Relaxed crystal structures

SrCaTeSe (P63mc), relaxed in r2SCAN+rVV10:
{"group": "P6_3mc", "cell": {"a": 4.418, "c": 14.806}, "sites": [["Ca", "2b", "1/3", "2/3", 0], ["Sr", "2b", "1/3", "2/3", 0.7312], ["Se", "2a", 0, 0, 0.1098], ["Te", "2b", "1/3", "2/3", 0.3725]]}

SrCaTeSe (R3m), relaxed in r2SCAN+rVV10:
{"group": "R3m", "cell": {"a": 4.426, "c": 66.283}, "sites": [["Ca", "3a", 0, 0, 0], ["Ca", "3a", 0, 0, 0.7768], ["Ca", "3a", 0, 0, 0.2218], ["Sr", "3a", 0, 0, 0.3849], ["Sr", "3a", 0, 0, 0.1618], ["Sr", "3a", 0, 0, 0.94], ["Se", "3a", 0, 0, 0.6912], ["Se", "3a", 0, 0, 0.4681], ["Se", "3a", 0, 0, 0.5796], ["Te", "3a", 0, 0, 0.0824], ["Te", "3a", 0, 0, 0.86], ["Te", "3a", 0, 0, 0.3049]]}

SrCaTeSe (Pnma), relaxed in r2SCAN+rVV10:
{"group": "Pnma", "cell": {"a": 14.806, "b": 4.419, "c": 7.658}, "sites": [["Ca", "4c", 0.3829, 0.25, 0.5814], ["Sr", "4c", 0.1137, 0.25, 0.5856], ["Se", "4c", 0.0041, 0.25, 0.2358], ["Te", "4c", 0.2488, 0.25, 0.9176]]}

CaMgTeSe (P63mc), relaxed in r2SCAN+rVV10:
{"group": "P6_3mc", "cell": {"a": 4.168, "c": 13.741}, "sites": [["Mg", "2b", "1/3", "2/3", 0], ["Ca", "2b", "1/3", "2/3", 0.732], ["Se", "2a", 0, 0, 0.1076], ["Te", "2b", "1/3", "2/3", 0.377]]}

SrCaTeSe (P4/nmm), relaxed in r2SCAN+rVV10:
{"group": "P4/nmm", "origin": 2, "cell": {"a": 4.449, "c": 12.592}, "sites": [["Sr", "2c", 0.25, 0.25, 0.8796], ["Se", "2c", 0.25, 0.25, 0.1268], ["Ca", "2c", 0.25, 0.25, 0.3666], ["Te", "2c", 0.25, 0.25, 0.621]]}

SrCaTeSe (Pmmn), relaxed in r2SCAN+rVV10:
{"group": "Pmmn", "origin": 2, "cell": {"a": 4.441, "b": 6.293, "c": 8.914}, "sites": [["Sr", "2a", 0.25, 0.25, 0.1151], ["Se", "2b", 0.25, 0.75, 0.1309], ["Ca", "2a", 0.25, 0.25, 0.6378], ["Te", "2b", 0.25, 0.75, 0.6167]]}
